Relaxed structures from a DFT study of interstitial H near the interface of amorphous Al2O3 on amorphous InGaZnO4

They can include metastable forms and reference structures, such as a clean host or a free molecule. Learned potentials proposed many of the starting structures, and made any amorphous part.

A periodic cell (Al52Ga20HIn20O158Zn20, charge -1), relaxed in r2SCAN:
271
Lattice="11 0 0 0 11 0 0 0 25.6374" pbc="T T T"
O 7.61 9.499 0.182
O 0.234 9.865 0.179
Ga 8.301 3.728 0.281
Zn 7.057 0.34 0.427
In 2.589 4.009 0.537
O 5.697 7.202 0.631
Zn 3.54 0.57 0.813
O 8.913 5.342 0.983
Ga 5.702 5.312 1.092
In 10.913 6.088 1.133
In 3.577 7.559 1.128
O 1.346 7.651 1.091
In 9.396 9.046 1.108
O 5.843 3.234 1.185
O 3.849 5.439 1.346
O 9.13 2.687 1.579
Zn 0.093 2.795 1.645
O 3.263 9.678 1.649
O 0.332 0.854 1.702
O 2.751 2.279 1.651
Zn 1.4 9.575 1.787
H 7.006 0.793 1.917
O 0.848 4.469 2.201
Ga 5.889 1.973 2.51
O 9.661 7.442 2.53
O 4.58 0.681 2.573
O 8.884 10.362 2.726
O 6.432 5.63 2.857
Zn 8.439 5.729 2.864
Ga 10.426 0.237 3.155
O 4.375 7.728 3.163
Ga 3.089 1.927 3.445
Zn 8.871 2.813 3.486
O 0.449 9.635 3.498
In 4.176 9.902 3.618
O 1.139 6.677 3.716
O 7.164 1.972 3.889
O 4.723 2.825 3.89
Ga 1.393 4.815 3.961
Zn 5.059 4.758 3.991
Ga 10.767 7.872 3.955
O 9.268 4.543 4.201
Zn 2.943 7.099 4.317
In 6.139 7.443 4.311
O 6.127 9.543 4.33
O 1.798 2.975 4.356
O 10.107 1.473 4.453
In 7.647 10.934 4.458
O 2.831 0.421 4.59
O 3.255 5.205 4.596
O 7.989 7.006 5.106
Zn 1.495 10.015 5.089
O 2.997 8.802 5.21
Ga 5.856 2.442 5.452
O 6.267 4.272 5.546
Zn 0.216 2.716 5.588
O 10.755 8.063 5.754
O 0.834 4.793 5.871
In 8.309 5.042 5.947
O 8.941 10.137 5.868
O 6.783 1 6.15
O 5.159 6.844 6.129
In 2.823 3.948 6.293
O 4.263 2.306 6.54
Zn 2.926 0.816 6.665
Zn 0.375 6.451 6.693
In 8.799 8.22 6.738
O 0.934 10.638 6.825
In 3.962 8.243 6.997
In 9.963 0.431 7.107
O 1.57 2.405 7.129
O 9.786 2.545 7.103
Zn 5.667 5.339 7.344
O 4.279 10.354 7.333
O 9.497 6.24 7.395
O 1.848 7.556 7.636
O 7.48 4.444 7.809
In 6.435 10.835 7.812
O 7.065 8.806 7.856
Ga 0.911 9.149 7.911
O 3.99 4.465 7.994
O 8.413 0.382 8.549
In 8.072 2.567 8.525
Ga 4.373 2.66 8.482
O 10.183 8.89 8.512
O 6.062 1.899 8.686
In 0.292 3.064 8.696
Zn 8.587 5.531 9.016
O 3.358 1.143 9.11
O 4.226 8.317 9.109
Ga 3.89 10.233 9.222
O 10.886 1.037 9.322
O 5.918 6.082 9.256
O 1.987 9.706 9.373
O 9.51 3.846 9.627
Zn 2.279 7.585 9.629
In 6.322 8.116 9.667
Zn 1.629 0.556 9.898
O 1.667 3.89 9.998
O 5.654 10.418 9.972
Ga 9.993 7.939 10.112
O 8.332 7.066 10.23
Ga 4.685 5.244 10.299
O 4.522 3.38 10.37
O 0.49 6.954 10.44
In 9.351 0.238 10.518
Zn 5.981 1.467 10.592
O 7.929 1.791 10.719
O 3.192 6.346 10.779
Ga 2.859 2.972 11.155
O 9.739 9.365 11.316
O 2.096 1.367 11.576
In 1.225 5.326 11.608
In 9.188 3.111 11.661
O 3.428 9.296 11.812
O 5.418 5.876 12.003
Zn 7.479 6.358 11.967
Ga 4.235 7.461 11.977
O 5.943 8.406 11.981
Zn 5.095 10.298 12.185
O 5.162 1.217 12.288
O 10.997 3.663 12.297
O 10.084 1.012 12.502
O 8.117 4.656 12.469
O 2.813 4.154 12.551
Ga 0.901 1.234 12.933
Ga 9.813 8.907 13.112
O 8.317 7.751 13.265
Ga 2.314 9.105 13.284
Zn 4.348 4.837 13.405
O 0.56 8.272 13.423
O 3.252 7.325 13.504
Ga 5.944 1.999 13.705
O 0.592 5.61 13.65
O 7.802 2.187 13.794
Ga 6.699 8.449 13.796
O 1.523 10.744 13.838
O 5.874 3.81 14.02
Al 0.071 3.991 14.094
Al 7.735 4.068 14.083
O 6.294 10.206 14.051
O 0.826 2.38 14.335
O 9.522 9.97 14.579
Al 0.655 6.986 14.654
In 9.32 1.082 14.765
O 9.425 3.82 14.853
O 7.446 5.581 15.06
O 3.098 9.23 15.085
O 5.721 7.606 15.225
O 4.119 5.681 15.328
Al 3.64 7.505 15.312
O 5.335 1.439 15.399
O 10.21 7.257 15.617
Al 1.924 10.444 15.583
Al 6.203 10.918 15.665
O 3.058 3.372 15.785
Al 5.809 5.697 15.833
O 1.977 6.77 15.752
O 0.68 4.243 16.011
Al 8.646 6.498 16.035
Al 1.384 2.492 16.063
Al 2.459 5.033 16.056
Al 9.823 9.001 16.073
O 7.845 0.3 16.224
O 2.231 0.979 16.293
O 8.173 8.254 16.333
Al 4.586 2.753 16.402
O 0.471 9.684 16.352
O 10.502 1.867 16.488
Al 9.779 3.562 16.67
O 5.721 4.105 16.781
O 5.527 9.746 16.784
Al 6.506 8.217 16.932
O 8.051 2.816 17.236
O 8.918 5.151 17.189
O 3.957 7.664 17.281
O 6.633 6.392 17.373
Al 7.259 4.337 17.624
O 2.734 10.17 17.716
Al 7.887 1.154 17.773
O 2.518 5.198 17.831
Al 4.187 9.31 17.844
O 4.27 1.939 17.921
O 1.525 2.581 18.038
Al 2.621 1.047 18.14
Al 0.992 9.599 18.065
Al 2.719 6.872 18.309
O 10.311 3.518 18.484
O 1.361 7.953 18.523
O 10.171 9.108 18.519
O 6.466 0.538 18.63
Al 10.871 1.792 18.64
Al 1.152 4.305 18.632
O 6.747 8.509 18.705
O 0.856 0.216 18.821
O 9.306 0.824 18.763
O 0.114 5.753 18.846
Al 7.195 6.794 19.15
Al 9.453 5.057 19.196
Al 10.692 7.445 19.242
O 7.463 4.752 19.33
O 8.938 6.845 19.312
Al 5.098 1.519 19.463
O 4.545 9.347 19.625
Al 9.466 10.303 19.648
Al 6.368 9.973 19.789
O 3.316 0.899 19.888
O 3.436 6.751 19.93
O 1.875 4.248 20.325
O 5.925 6.392 20.331
O 0.443 1.924 20.446
O 5.967 2.812 20.43
O 7.98 10.185 20.506
Al 0.969 0.206 20.722
Al 4.828 7.769 20.743
Al 6.129 4.627 20.781
O 2.054 9.76 20.826
O 5.549 0.359 20.863
O 9.781 4.713 20.916
Al 3.742 10.478 20.947
Al 2.938 5.485 21.048
O 0.113 7.48 20.963
O 10.439 10.371 21.07
O 6.192 8.779 21.44
Al 1.301 3.01 21.47
O 4.354 4.571 21.617
Al 6.574 1.672 21.814
Al 0.053 5.797 21.803
Al 1.655 8.181 21.758
O 3.602 8.268 22.001
O 1.821 6.296 22.145
Al 7.566 9.626 22.136
O 8.25 2.358 22.185
O 7.167 4.876 22.281
Al 8.857 4.244 22.366
O 1.001 0.453 22.541
O 2.673 2.455 22.511
O 0.463 4.013 22.618
O 3.848 10.944 22.752
Al 4.115 3.387 22.921
Al 10.587 10.227 22.863
O 6.945 0.106 22.994
O 9.747 5.971 23.032
O 9.038 9.075 22.966
O 5.582 2.422 23.107
Al 2.457 0.854 23.344
O 0.743 8.834 23.252
O 4.997 6.445 23.541
Al 4.126 7.917 23.638
Al 6.546 5.769 23.699
Al 8.753 1.781 23.793
Al 9.245 7.468 23.755
Al 5.314 10.847 23.752
O 9.962 0.514 24.132
O 9.33 3.574 24.124
O 7.545 7.178 24.17
O 5.347 9.136 24.246
Al 0.119 3.885 24.311
O 4.041 3.514 24.684
O 2.811 8.036 24.762
O 2.17 0.498 25.007
Al 5.704 2.706 25.015
Al 1.02 8.345 24.992
O 7.522 2.045 25.054
O 6.65 4.608 25.067
O 5.204 0.84 25.227
O 0.996 5.099 25.203
O 10.23 7.633 25.215
Al 6.557 8.247 25.199
O 0.507 2.498 25.289
Al 0.431 0.693 25.487

A periodic cell (Al52Ga20HIn20O158Zn20, charge -1), relaxed in r2SCAN:
271
Lattice="11 0 0 0 11 0 0 0 25.6374" pbc="T T T"
Ga 8.352 3.85 0.132
O 0.268 9.876 0.198
O 7.556 9.48 0.297
In 2.578 3.905 0.484
O 5.665 7.173 0.628
Zn 3.458 0.449 0.668
Ga 5.676 5.273 1.025
In 9.387 9.004 0.992
O 5.761 3.194 1.107
O 8.966 5.343 1.065
In 10.947 6.095 1.103
In 3.537 7.464 1.084
O 1.364 7.655 1.077
Zn 8.08 1.033 1.227
O 3.827 5.346 1.294
H 5.68 10.75 1.444
O 9.107 2.709 1.48
Zn 0.03 2.861 1.639
O 3.259 9.711 1.584
O 0.372 0.939 1.716
O 3.144 2.144 1.69
Zn 1.391 9.532 1.827
O 0.946 4.455 2.137
O 5.396 0.128 2.294
Ga 5.521 2.012 2.414
O 8.873 10.612 2.385
O 9.686 7.501 2.5
O 6.387 5.481 2.792
Zn 8.468 5.781 2.939
O 7.243 1.67 3.095
O 4.23 7.618 3.109
Ga 10.455 0.245 3.152
Ga 2.759 1.945 3.485
Zn 8.733 2.816 3.485
O 0.425 9.667 3.526
In 4.104 9.749 3.549
O 1.15 6.708 3.703
O 4.579 2.544 3.905
Zn 4.998 4.622 3.948
Ga 1.353 4.849 3.937
Ga 10.761 7.89 3.956
In 6.069 7.252 4.125
O 2.795 0.282 4.201
O 9.321 4.441 4.203
In 7.373 10.815 4.152
O 1.507 2.961 4.295
O 10.01 1.45 4.454
Zn 2.938 7.025 4.489
O 5.957 9.335 4.47
O 3.213 5.07 4.575
O 7.957 6.828 4.868
Zn 1.576 10.028 5.16
O 3.035 8.77 5.28
O 6.277 4.066 5.353
O 8.754 10.054 5.489
Ga 5.54 2.405 5.587
Zn 0.036 3.017 5.643
O 10.605 8.096 5.736
O 6.613 0.974 5.805
O 0.796 4.936 5.848
In 8.258 4.918 5.936
O 5.119 6.707 5.987
In 9.768 0.57 6.494
In 2.702 4.137 6.481
In 8.58 8.195 6.502
O 4.018 2.372 6.623
Zn 0.195 6.526 6.784
In 4.493 8.479 6.825
O 0.811 10.75 6.789
O 9.622 2.69 6.982
Zn 2.6 0.967 7.136
O 1.393 2.591 7.189
O 4.214 10.539 7.283
Zn 5.636 5.45 7.411
O 9.284 6.308 7.356
O 6.782 8.806 7.601
In 6.363 10.944 7.641
O 1.53 7.619 7.693
O 7.328 4.451 7.767
Ga 0.775 9.278 7.972
O 8.399 0.44 8.126
O 3.999 4.555 8.061
In 8.052 2.599 8.506
O 6.031 1.917 8.61
Ga 4.355 2.744 8.588
O 10.058 9.108 8.709
In 0.195 3.121 8.845
O 4.2 8.353 8.937
Zn 8.415 5.577 9.016
O 3.266 1.223 9.114
Ga 3.842 10.244 9.167
O 5.958 6.166 9.287
O 1.962 9.818 9.353
Zn 2.321 7.514 9.451
O 10.882 1.2 9.625
O 9.364 3.875 9.639
In 6.312 8.228 9.668
O 5.653 10.424 9.816
O 1.709 3.949 10.001
In 9.323 10.916 9.992
Zn 1.596 0.553 10.13
O 8.302 7.128 10.249
Ga 9.998 7.931 10.205
O 4.55 3.438 10.404
Ga 4.732 5.307 10.353
O 0.506 6.966 10.45
Zn 6.077 1.288 10.55
O 8.024 1.524 10.575
O 3.247 6.443 10.745
Ga 2.869 3.038 11.191
O 9.786 9.401 11.38
In 1.241 5.388 11.611
O 2.166 1.438 11.717
In 9.168 2.862 11.683
O 3.391 9.367 11.845
O 5.459 5.947 12.032
Zn 7.546 6.295 11.972
Ga 4.234 7.536 11.979
O 5.902 8.511 11.982
O 10.942 3.726 12.171
O 5.212 1.243 12.252
O 8.135 4.547 12.42
Zn 5.008 10.347 12.377
O 2.843 4.272 12.532
O 10.12 1.146 12.816
Ga 0.948 1.307 13.073
Ga 9.809 8.939 13.161
O 8.316 7.742 13.259
Ga 2.284 9.118 13.316
Zn 4.361 4.925 13.43
O 3.268 7.342 13.511
O 0.562 8.268 13.468
Ga 5.929 2.054 13.695
O 0.624 5.59 13.712
O 7.781 2.204 13.816
Ga 6.701 8.451 13.773
Al 0.001 3.99 13.92
O 1.528 10.771 13.902
O 5.87 3.859 14.029
Al 7.758 4.069 14.073
O 6.273 10.209 14.068
O 1 2.61 14.353
Al 0.666 6.981 14.698
O 9.509 9.929 14.661
In 9.304 1.056 14.804
O 9.478 3.858 14.854
O 7.477 5.582 15.056
O 3.132 9.249 15.092
O 5.742 7.619 15.226
Al 3.671 7.526 15.321
O 5.319 1.457 15.381
O 4.143 5.709 15.356
Al 1.962 10.456 15.626
O 10.236 7.239 15.674
Al 6.193 10.941 15.667
O 3.079 3.413 15.845
Al 5.839 5.693 15.834
O 2.006 6.79 15.782
Al 1.409 2.538 16.109
Al 2.499 5.068 16.116
Al 8.662 6.491 16.056
O 7.827 0.307 16.237
Al 9.851 8.979 16.152
O 2.256 1.009 16.303
Al 4.603 2.766 16.414
O 0.714 4.273 16.381
O 8.191 8.236 16.372
O 0.516 9.669 16.368
O 10.541 1.877 16.454
Al 9.848 3.583 16.68
O 5.75 4.102 16.784
O 5.549 9.767 16.798
Al 6.516 8.222 16.931
O 8.074 2.803 17.234
O 8.923 5.141 17.206
O 3.993 7.694 17.301
O 6.638 6.397 17.378
Al 7.286 4.316 17.625
O 2.761 10.183 17.718
Al 7.903 1.154 17.78
O 4.302 1.932 17.925
O 2.615 5.231 17.885
Al 4.222 9.334 17.863
Al 2.65 1.051 18.149
O 1.55 2.541 18.1
Al 1.026 9.589 18.07
Al 2.769 6.9 18.334
O 10.293 3.486 18.519
Al 1.139 4.324 18.485
O 10.17 9.083 18.471
O 1.388 7.953 18.55
O 6.49 0.535 18.658
Al 10.894 1.788 18.675
O 6.762 8.514 18.715
O 0.865 0.187 18.843
O 9.328 0.801 18.754
O 0.104 5.749 18.829
Al 7.213 6.794 19.14
Al 9.463 5.035 19.213
Al 10.703 7.427 19.233
O 7.461 4.747 19.332
O 8.947 6.834 19.34
Al 5.115 1.507 19.464
O 4.583 9.364 19.648
Al 9.492 10.277 19.627
Al 6.403 9.978 19.798
O 3.375 0.872 19.897
O 3.472 6.779 19.957
O 1.85 4.267 20.28
O 5.972 2.83 20.41
O 5.962 6.412 20.351
O 0.44 1.892 20.469
O 8.016 10.167 20.514
Al 0.976 0.183 20.723
Al 6.151 4.647 20.768
Al 4.858 7.773 20.761
O 2.078 9.753 20.832
O 5.622 0.374 20.91
O 9.777 4.67 20.931
Al 2.941 5.468 21.009
O 0.138 7.469 20.951
Al 3.766 10.449 20.974
O 10.459 10.325 21.058
Al 1.307 3.027 21.422
O 6.212 8.795 21.477
O 4.368 4.561 21.59
Al 1.684 8.157 21.743
Al 6.567 1.731 21.754
Al 0.071 5.777 21.779
O 3.633 8.293 22.008
O 1.848 6.286 22.129
Al 7.611 9.599 22.136
O 8.234 2.306 22.244
O 7.181 4.842 22.284
O 2.691 2.438 22.45
Al 8.874 4.182 22.395
O 1.004 0.426 22.539
O 0.485 3.999 22.609
Al 10.627 10.193 22.848
O 3.901 10.936 22.768
Al 4.129 3.37 22.884
O 9.777 5.989 22.997
O 9.073 9.061 22.968
O 7.085 0.108 23.094
O 5.604 2.39 23.107
O 0.78 8.823 23.24
Al 2.48 0.848 23.291
O 5.015 6.431 23.526
Al 4.16 7.913 23.633
Al 8.443 1.347 23.75
Al 6.572 5.773 23.681
Al 9.265 7.451 23.734
Al 5.368 10.834 23.811
O 9.939 0.454 24.152
O 9.332 3.689 24.151
O 7.567 7.176 24.183
O 5.379 9.118 24.249
Al 0.113 3.895 24.292
O 4.032 3.474 24.642
O 2.835 8.028 24.749
O 2.113 0.517 24.941
Al 5.657 2.577 25.012
Al 1.049 8.356 24.972
O 6.687 4.63 25.073
O 5.084 0.836 25.224
O 7.521 1.964 25.158
O 1.019 5.101 25.177
O 10.28 7.62 25.174
Al 6.576 8.245 25.242
O 0.551 2.53 25.316
Al 0.409 0.704 25.466

A periodic cell (Al52Ga20HIn20O158Zn20, charge -1), relaxed in r2SCAN:
271
Lattice="11 0 0 0 11 0 0 0 25.6374" pbc="T T T"
O 7.596 9.486 0.154
O 0.269 9.921 0.171
Ga 8.336 3.742 0.294
In 2.541 3.924 0.467
Zn 7.034 0.255 0.739
Zn 3.558 0.526 0.688
O 5.807 7.294 0.74
In 9.418 9.069 1.04
O 5.768 3.142 1.147
Ga 5.66 5.095 1.088
O 8.961 5.324 1.073
In 3.434 7.506 1.1
O 1.317 7.738 1.112
O 3.846 5.423 1.165
In 10.928 6.122 1.164
O 3.058 2.197 1.63
O 9.099 2.647 1.578
O 3.316 9.775 1.567
O 0.391 0.934 1.705
Zn 0.004 2.869 1.657
H 5.957 7.557 1.659
Zn 1.429 9.72 1.82
O 0.964 4.461 2.134
O 5.779 0.244 2.306
O 8.744 10.62 2.378
O 9.627 7.526 2.522
Ga 5.763 2.064 2.586
O 6.38 5.512 2.791
Zn 8.432 5.809 2.967
O 4.362 7.671 3.028
Ga 10.324 0.291 3.063
Ga 2.816 2.024 3.437
Zn 8.846 2.873 3.498
O 0.361 9.723 3.468
In 4.257 9.87 3.476
O 1.083 6.718 3.64
O 7.167 2.048 3.764
O 4.576 2.668 3.889
Zn 5.026 4.688 4.014
Ga 1.336 4.872 3.95
Ga 10.741 7.956 3.956
O 2.862 0.338 4.101
In 7.372 10.906 4.14
O 9.379 4.547 4.221
O 1.579 3.003 4.324
Zn 2.911 7.098 4.264
O 10.08 1.468 4.443
In 6.025 7.318 4.433
O 6.012 9.378 4.449
O 3.215 5.17 4.527
O 7.94 6.848 5.01
Zn 1.578 10.164 5.026
O 2.969 8.82 5.088
Ga 5.662 2.414 5.532
O 6.195 4.198 5.526
O 8.777 10.052 5.451
Zn 0.103 2.988 5.654
O 10.671 8.115 5.754
O 6.523 0.871 5.91
O 0.858 4.943 5.867
In 8.336 4.933 5.985
O 4.984 6.799 6.176
In 2.776 4.1 6.413
In 9.758 0.572 6.455
O 4.084 2.349 6.591
In 8.679 8.233 6.599
O 0.83 10.767 6.725
Zn 0.295 6.545 6.763
O 9.649 2.694 6.96
In 3.821 8.309 6.964
Zn 2.67 0.949 7.112
O 1.448 2.569 7.175
O 4.095 10.414 7.325
Zn 5.658 5.4 7.41
O 9.422 6.296 7.404
O 1.728 7.705 7.632
In 6.314 10.824 7.665
O 7.402 4.46 7.811
O 7.013 8.817 7.782
Ga 0.791 9.321 7.91
O 8.403 0.437 8.103
O 3.994 4.524 8.065
In 8.051 2.564 8.49
O 6.036 1.879 8.62
Ga 4.374 2.72 8.56
O 10.089 9.052 8.63
In 0.222 3.084 8.809
Zn 8.525 5.535 9.033
O 3.271 1.204 9.134
O 4.165 8.346 9.079
Ga 3.832 10.247 9.237
O 5.926 6.13 9.296
O 1.914 9.791 9.375
O 10.88 1.162 9.583
O 9.402 3.813 9.637
Zn 2.246 7.634 9.608
In 6.296 8.171 9.656
O 5.642 10.418 9.849
In 9.304 10.9 9.948
O 1.712 3.898 10.004
Zn 1.58 0.546 10.131
Ga 9.985 7.905 10.152
Ga 4.688 5.281 10.334
O 8.319 7.069 10.251
O 4.556 3.409 10.398
O 0.5 6.944 10.41
Zn 6.072 1.302 10.547
O 8.024 1.496 10.579
O 3.198 6.405 10.775
Ga 2.888 2.989 11.182
O 9.778 9.379 11.32
In 1.257 5.344 11.586
O 2.166 1.399 11.724
In 9.172 2.841 11.665
O 3.378 9.355 11.833
O 5.435 5.922 12.028
Zn 7.521 6.259 11.953
Ga 4.225 7.507 11.978
O 5.891 8.484 11.982
O 10.935 3.716 12.165
O 5.208 1.228 12.254
Zn 5.027 10.326 12.331
O 8.122 4.516 12.411
O 2.844 4.213 12.534
O 10.121 1.135 12.808
Ga 0.946 1.296 13.076
Ga 9.796 8.914 13.103
O 8.306 7.721 13.236
Ga 2.284 9.123 13.317
Zn 4.356 4.887 13.417
O 0.555 8.262 13.435
O 3.255 7.349 13.514
Ga 5.925 2.033 13.698
O 0.647 5.573 13.69
O 7.776 2.187 13.83
Ga 6.695 8.433 13.762
Al 10.995 3.984 13.907
O 1.512 10.759 13.918
O 5.865 3.839 14.038
Al 7.752 4.051 14.068
O 6.272 10.191 14.064
O 0.987 2.603 14.352
O 9.488 9.913 14.6
Al 0.671 6.971 14.662
In 9.302 1.041 14.79
O 9.475 3.868 14.849
O 7.465 5.565 15.054
O 3.114 9.239 15.106
O 5.738 7.604 15.226
O 4.128 5.697 15.346
Al 3.657 7.514 15.318
O 5.314 1.44 15.387
O 10.224 7.223 15.621
Al 1.941 10.442 15.643
Al 6.194 10.924 15.662
O 3.066 3.401 15.845
Al 5.825 5.678 15.825
O 1.988 6.781 15.776
Al 8.662 6.472 16.036
Al 1.391 2.532 16.106
Al 2.486 5.058 16.108
Al 9.832 8.961 16.069
O 7.833 0.284 16.234
O 2.233 1.002 16.306
O 10.526 1.872 16.445
Al 4.593 2.753 16.409
O 0.701 4.266 16.385
O 8.191 8.217 16.368
O 0.471 9.662 16.373
Al 9.836 3.576 16.674
O 5.734 4.092 16.785
O 5.54 9.754 16.796
Al 6.508 8.205 16.924
O 8.065 2.803 17.221
O 8.918 5.14 17.208
O 3.975 7.68 17.291
O 6.625 6.38 17.38
Al 7.273 4.315 17.62
O 2.729 10.171 17.707
Al 7.902 1.151 17.768
Al 4.196 9.324 17.839
O 4.286 1.926 17.925
O 2.601 5.22 17.878
Al 2.628 1.049 18.144
O 1.531 2.537 18.102
Al 0.985 9.577 18.08
Al 2.749 6.89 18.325
O 10.28 3.484 18.522
Al 1.127 4.321 18.48
O 10.175 9.079 18.538
O 6.483 0.545 18.643
O 1.376 7.946 18.564
Al 10.884 1.788 18.688
O 6.739 8.499 18.71
O 9.32 0.809 18.757
O 0.098 5.749 18.843
O 0.85 0.18 18.853
Al 7.196 6.783 19.14
Al 9.452 5.036 19.201
O 7.449 4.73 19.336
O 8.93 6.826 19.342
Al 10.686 7.426 19.256
Al 5.108 1.518 19.462
O 4.553 9.355 19.63
Al 9.487 10.292 19.642
Al 6.383 9.975 19.771
O 3.328 0.891 19.891
O 3.464 6.762 19.941
O 1.853 4.26 20.289
O 5.951 6.396 20.361
O 0.43 1.89 20.479
O 5.957 2.813 20.452
O 7.993 10.176 20.491
Al 0.975 0.177 20.729
Al 4.843 7.773 20.73
Al 6.147 4.63 20.779
O 5.567 0.357 20.868
O 9.761 4.698 20.93
O 2.082 9.737 20.853
Al 3.759 10.483 20.938
Al 2.933 5.471 21.015
O 0.106 7.457 20.982
O 10.443 10.345 21.08
Al 1.304 3.021 21.43
O 6.198 8.784 21.458
O 4.372 4.612 21.659
Al 6.588 1.659 21.798
Al 0.061 5.761 21.789
Al 1.661 8.149 21.759
O 3.626 8.196 22.022
O 1.827 6.269 22.139
Al 7.594 9.622 22.114
O 8.247 2.344 22.223
O 7.167 4.851 22.311
Al 8.862 4.194 22.375
O 1.01 0.426 22.542
O 2.689 2.45 22.461
O 0.452 3.98 22.615
O 3.867 10.928 22.745
Al 4.131 3.364 22.9
Al 10.604 10.228 22.869
O 6.992 0.106 22.991
O 9.049 9.068 22.973
O 5.596 2.38 23.109
O 9.785 5.924 23.067
O 0.747 8.823 23.25
Al 2.473 0.858 23.299
Al 6.587 5.733 23.738
Al 9.295 7.453 23.732
Al 4.125 7.912 23.657
Al 5.351 10.839 23.727
Al 8.685 1.712 23.843
O 5.064 6.487 23.832
O 9.986 0.536 24.149
O 9.307 3.537 24.169
O 7.598 7.144 24.169
O 5.347 9.134 24.226
Al 0.094 3.944 24.306
O 4.051 3.456 24.663
O 2.802 8.055 24.768
O 2.157 0.56 24.962
Al 5.689 2.576 25.004
Al 1.009 8.392 24.995
O 6.699 4.596 25.127
Al 6.594 8.26 25.094
O 5.188 0.789 25.214
O 7.496 1.946 25.162
O 0.983 5.165 25.183
O 10.252 7.654 25.203
O 0.573 2.585 25.32
Al 0.437 0.752 25.472
